Relaxed structures from a DFT study of gaseous SiFClI2; name: chlorofluorodiiodosilane

They can include metastable forms and fragments. An ion may have rearranged or come apart. Learned potentials proposed many of the starting structures.

The neutral form of SiFClI2 (1 Cl, 1 F, 2 I and 1 Si atoms, singlet), relaxed in ωB97X-D3(BJ):
5
pbc="F F F"
Si 0.112 -0.011 -0.046
F 1.273 -0.88 -0.691
Cl 0.784 1.89 0.108
I -0.381 -0.895 2.114
I -1.788 -0.104 -1.486

The cation of SiFClI2 (1 Cl, 1 F, 2 I and 1 Si atoms, charge +1, doublet), relaxed in ωB97X-D3(BJ):
5
pbc="F F F"
Si 0.31 0.067 -0.109
F 1.345 -0.931 -0.717
Cl 0.967 1.92 0.004
I -0.73 -0.822 1.885
I -1.892 -0.235 -1.064

The anion of SiFClI2 (1 Cl, 1 F, 2 I and 1 Si atoms, charge -1, doublet), relaxed in ωB97X-D3(BJ):
5
pbc="F F F"
Si -0.183 -0.067 0.062
F 0.926 -1.02 -0.637
Cl 0.797 1.799 0.09
I 0.21 -0.905 2.544
I -1.75 0.193 -2.059
